Relaxed structures: P3121 Te(10-10) on P-62m SrAs(10-10)

6 cells of Te(10-10) on 3 of SrAs(10-10), with [2-423] along [1-213]; the film is strained by +0.6% and −3.6% in the plane and +2.3% along its normal. The learned potential PET-MAD placed the film on the substrate, for up to three pairs of terminations. DFT then relaxed up to 6 Å on each side of the interface, with the rest of the substrate held and the rest of the film rigid, and the same atoms of each slab alone.

The interface (As72Sr72Te108), relaxed in r2SCAN+rVV10:
252
Lattice="6.2422 8.2628 0 -12.4844 8.2628 0 0 0 64" pbc="T T F"
Sr -3.121 2.33 6.751
As -11.238 8.291 6.843
As -7.496 8.29 6.838
As -4.996 8.291 6.843
As -1.254 8.29 6.838
As 1.247 8.291 6.843
As 4.988 8.29 6.838
Sr -9.363 10.593 6.751
Sr -3.121 10.593 6.751
Sr -6.241 5.605 6.979
Sr 0.001 5.605 6.979
Sr -6.241 13.867 6.979
As -4.375 4.143 9.037
As -1.864 4.144 9.034
As 1.867 4.143 9.037
As -8.106 12.407 9.034
As -4.375 12.405 9.037
As -1.864 12.407 9.034
Sr -9.364 7.087 9.131
Sr -3.121 7.087 9.131
Sr 3.121 7.087 9.131
Sr -0.003 1.588 9.191
Sr -6.246 9.851 9.191
Sr -0.003 9.851 9.191
Sr -6.242 5.413 11.344
Sr 0 5.413 11.344
Sr -6.242 13.676 11.344
As -11.208 8.263 11.508
As -7.519 8.263 11.508
As -4.966 8.263 11.508
As -1.277 8.263 11.508
As 1.277 8.263 11.508
As 4.966 8.263 11.508
Sr -3.121 2.665 11.664
Sr -9.363 10.927 11.664
Sr -3.121 10.927 11.664
Sr -9.363 6.796 13.738
Sr -3.121 6.796 13.738
Sr 3.121 6.796 13.738
As -4.966 4.131 13.894
As -1.277 4.131 13.894
As 1.277 4.131 13.894
As -7.519 12.394 13.894
As -4.966 12.394 13.894
As -1.277 12.394 13.894
Sr 0 1.282 14.058
Sr -6.242 9.545 14.058
Sr 0 9.545 14.058
Sr -3.121 2.934 16.279
Sr -6.242 5.699 16.279
Sr 0 5.699 16.279
As -10.609 8.263 16.279
As -8.118 8.263 16.279
As -4.367 8.263 16.279
As -1.875 8.263 16.279
As 1.875 8.263 16.279
As 4.367 8.263 16.279
Sr -9.363 11.196 16.279
Sr -3.121 11.196 16.279
Sr -6.242 13.962 16.279
Sr 0 1.282 18.499
Sr -6.242 9.545 18.499
Sr 0 9.545 18.499
As -4.966 4.131 18.664
As -1.277 4.131 18.664
As 1.277 4.131 18.664
As -7.519 12.394 18.664
As -4.966 12.394 18.664
As -1.277 12.394 18.664
Sr -9.363 6.796 18.82
Sr -3.121 6.796 18.82
Sr 3.121 6.796 18.82
Sr -3.121 2.665 20.894
Sr -9.363 10.927 20.894
Sr -3.121 10.927 20.894
As -11.208 8.263 21.049
As -7.519 8.263 21.049
As -4.966 8.263 21.049
As -1.277 8.263 21.049
As 1.277 8.263 21.049
As 4.966 8.263 21.049
Sr -6.242 5.413 21.214
Sr 0 5.413 21.214
Sr -6.242 13.676 21.214
Sr 0 1.568 23.435
As -4.367 4.131 23.435
As -1.875 4.131 23.435
As 1.875 4.131 23.435
Sr -9.363 7.065 23.435
Sr -3.121 7.065 23.435
Sr 3.121 7.065 23.435
Sr -6.242 9.83 23.435
Sr 0 9.83 23.435
As -8.118 12.394 23.435
As -4.367 12.394 23.435
As -1.875 12.394 23.435
Sr -6.242 5.413 25.655
Sr 0 5.413 25.655
Sr -6.242 13.676 25.655
As -11.208 8.263 25.82
As -7.519 8.263 25.82
As -4.966 8.263 25.82
As -1.277 8.263 25.82
As 1.277 8.263 25.82
As 4.966 8.263 25.82
Sr -3.121 2.665 25.975
Sr -9.363 10.927 25.975
Sr -3.121 10.927 25.975
Sr -9.363 6.796 28.05
Sr -3.121 6.796 28.05
Sr 3.121 6.796 28.05
As -4.966 4.131 28.205
As -1.277 4.131 28.205
As 1.277 4.131 28.205
As -7.519 12.394 28.205
As -4.966 12.394 28.205
As -1.277 12.394 28.205
Sr 0 1.282 28.37
Sr -6.242 9.545 28.37
Sr 0 9.545 28.37
Sr -3.164 10.981 30.336
Sr -6.216 5.812 30.462
Sr 0.051 5.815 30.47
As 4.341 8.284 30.533
Sr -9.364 11.07 30.538
Sr -3.098 2.918 30.607
As -10.63 8.21 30.624
As -8.13 8.236 30.649
As -4.362 8.19 30.611
As 1.86 8.336 30.589
Sr -6.285 14.047 30.562
As -1.866 8.172 30.652
As -1.18 12 32.258
As -4.753 12.297 32.493
As 1.346 4.175 32.644
As -5.135 4.061 32.848
As -1.018 4.065 32.936
Sr -0.23 1.061 32.956
Sr -6.217 9.425 32.97
Sr -9.198 6.515 33.178
Sr -3.042 6.688 33.212
Sr 0.188 9.327 33.185
As -6.963 12.396 33.428
Te -9.878 10.502 33.988
Te -2.568 11.621 34.526
Te -5.813 5.952 34.642
Te 3.196 8.821 34.599
Sr 2.728 5.566 35.113
Te -0.559 6.85 35.371
Te -4.117 9.257 35.451
Te -5.647 15.957 35.92
Te -6.44 11.978 35.955
Te -0.01 3.16 36.121
Te -0.255 11.111 36.231
Te -8.073 9.254 36.434
Te -9.397 6.636 36.509
Te -2.554 4.191 36.612
Te 2.882 9.862 37.182
Te -5.844 7.822 37.262
Te -1.079 8.722 37.373
Te -7.323 14.331 37.439
Te 1.776 4.258 37.871
Te -9.173 10.253 39.528
Te -3.004 6.025 39.592
Te 1.132 7.386 39.552
Te 5.364 8.795 39.552
Te -5.074 11.524 39.597
Te -0.908 12.925 39.59
Te -4.905 3.289 40.599
Te -0.743 4.666 40.599
Te 3.418 6.043 40.599
Te -11.147 7.42 40.599
Te -6.985 8.798 40.599
Te -2.824 10.175 40.599
Te -1.734 2.241 41.67
Te 2.428 3.618 41.67
Te -7.976 6.373 41.67
Te -3.815 7.75 41.67
Te 0.347 9.127 41.67
Te -5.895 13.258 41.67
Te -5.172 5.246 43.547
Te -1.01 6.623 43.547
Te 3.151 8 43.547
Te -11.414 9.377 43.547
Te -7.252 10.754 43.547
Te -3.091 12.131 43.547
Te -2.824 3.978 44.557
Te 1.338 5.355 44.557
Te -9.066 8.109 44.557
Te -4.905 9.486 44.557
Te -0.743 10.863 44.557
Te -6.985 14.995 44.557
Te 0.347 2.93 45.628
Te -5.895 7.061 45.628
Te -1.734 8.438 45.628
Te 2.428 9.816 45.628
Te -7.976 12.57 45.628
Te -3.815 13.947 45.628
Te -3.091 5.934 47.504
Te 1.071 7.311 47.504
Te 5.232 8.689 47.504
Te -9.333 10.066 47.504
Te -5.172 11.443 47.504
Te -1.01 12.82 47.504
Te -4.905 3.289 48.515
Te -0.743 4.666 48.515
Te 3.418 6.043 48.515
Te -11.147 7.42 48.515
Te -6.985 8.798 48.515
Te -2.824 10.175 48.515
Te -1.734 2.241 49.585
Te 2.428 3.618 49.585
Te -7.976 6.373 49.585
Te -3.815 7.75 49.585
Te 0.347 9.127 49.585
Te -5.895 13.258 49.585
Te -5.172 5.246 51.462
Te -1.01 6.623 51.462
Te 3.151 8 51.462
Te -11.414 9.377 51.462
Te -7.252 10.754 51.462
Te -3.091 12.131 51.462
Te -2.824 3.978 52.472
Te 1.338 5.355 52.472
Te -9.066 8.109 52.472
Te -4.905 9.486 52.472
Te -0.743 10.863 52.472
Te -6.985 14.995 52.472
Te 0.293 2.901 53.514
Te -5.949 7.032 53.514
Te -1.788 8.409 53.514
Te 2.373 9.786 53.514
Te -8.03 12.54 53.514
Te -3.869 13.918 53.514
Te -3.247 5.703 55.487
Te 0.914 7.08 55.487
Te 5.076 8.458 55.487
Te -9.489 9.835 55.487
Te -5.328 11.212 55.487
Te -1.166 12.589 55.487
Te -0.951 4.403 56.613
Te 3.21 5.78 56.613
Te -7.193 8.534 56.613
Te -3.032 9.912 56.613
Te 1.13 11.289 56.613
Te -5.113 15.42 56.613
Te -1.931 1.956 57.539
Te 2.23 3.333 57.539
Te -8.173 6.087 57.539
Te -4.012 7.464 57.539
Te 0.15 8.841 57.539
Te -6.093 12.973 57.539

The strained slab of P3121 Te(10-10) alone (Te108), relaxed in r2SCAN+rVV10:
108
Lattice="6.2422 8.2628 0 -12.4844 8.2628 0 0 0 35.84" pbc="T T F"
Te -4.825 5.529 6.974
Te -0.664 6.906 6.974
Te 3.498 8.283 6.974
Te -11.067 9.661 6.974
Te -6.906 11.038 6.974
Te -2.744 12.415 6.974
Te -2.557 4.189 7.942
Te 1.605 5.566 7.942
Te -8.799 8.32 7.942
Te -4.637 9.698 7.942
Te -0.476 11.075 7.942
Te -6.718 15.206 7.942
Te 0.572 3.121 9.005
Te -5.671 7.252 9.005
Te -1.509 8.63 9.005
Te 2.652 10.007 9.005
Te -7.751 12.761 9.005
Te -3.59 14.138 9.005
Te -3.005 5.938 10.953
Te 1.156 7.316 10.953
Te 5.318 8.693 10.953
Te -9.248 10.07 10.953
Te -5.086 11.447 10.953
Te -0.925 12.824 10.953
Te -0.73 4.59 11.978
Te 3.432 5.967 11.978
Te -6.972 8.722 11.978
Te -2.81 10.099 11.978
Te 1.351 11.476 11.978
Te -4.891 15.607 11.978
Te -1.72 2.165 13.049
Te 2.441 3.542 13.049
Te -7.963 6.297 13.049
Te -3.801 7.674 13.049
Te 0.36 9.051 13.049
Te -5.882 13.182 13.049
Te -5.158 5.17 14.926
Te -0.997 6.547 14.926
Te 3.165 7.924 14.926
Te -11.4 9.301 14.926
Te -7.239 10.678 14.926
Te -3.077 12.055 14.926
Te -2.81 3.901 15.936
Te 1.351 5.279 15.936
Te -9.053 8.033 15.936
Te -4.891 9.41 15.936
Te -0.73 10.787 15.936
Te -6.972 14.919 15.936
Te 0.36 2.854 17.006
Te -5.882 6.985 17.006
Te -1.72 8.362 17.006
Te 2.441 9.74 17.006
Te -7.963 12.494 17.006
Te -3.801 13.871 17.006
Te -3.077 5.858 18.883
Te 1.084 7.235 18.883
Te 5.245 8.613 18.883
Te -9.32 9.99 18.883
Te -5.158 11.367 18.883
Te -0.997 12.744 18.883
Te -0.73 4.59 19.893
Te 3.432 5.967 19.893
Te -6.972 8.722 19.893
Te -2.81 10.099 19.893
Te 1.351 11.476 19.893
Te -4.891 15.607 19.893
Te -1.72 2.165 20.964
Te 2.441 3.542 20.964
Te -7.963 6.297 20.964
Te -3.801 7.674 20.964
Te 0.36 9.051 20.964
Te -5.882 13.182 20.964
Te -5.158 5.17 22.841
Te -0.997 6.547 22.841
Te 3.165 7.924 22.841
Te -11.4 9.301 22.841
Te -7.239 10.678 22.841
Te -3.077 12.055 22.841
Te -2.81 3.901 23.851
Te 1.351 5.279 23.851
Te -9.053 8.033 23.851
Te -4.891 9.41 23.851
Te -0.73 10.787 23.851
Te -6.972 14.919 23.851
Te 0.306 2.825 24.893
Te -5.936 6.956 24.893
Te -1.774 8.333 24.893
Te 2.387 9.71 24.893
Te -8.017 12.464 24.893
Te -3.855 13.842 24.893
Te -3.234 5.627 26.865
Te 0.928 7.004 26.865
Te 5.089 8.382 26.865
Te -9.476 9.759 26.865
Te -5.314 11.136 26.865
Te -1.153 12.513 26.865
Te -0.938 4.327 27.992
Te 3.224 5.704 27.992
Te -7.18 8.458 27.992
Te -3.018 9.835 27.992
Te 1.143 11.213 27.992
Te -5.099 15.344 27.992
Te -1.918 1.879 28.917
Te 2.244 3.257 28.917
Te -8.16 6.011 28.917
Te -3.998 7.388 28.917
Te 0.163 8.765 28.917
Te -6.079 12.896 28.917
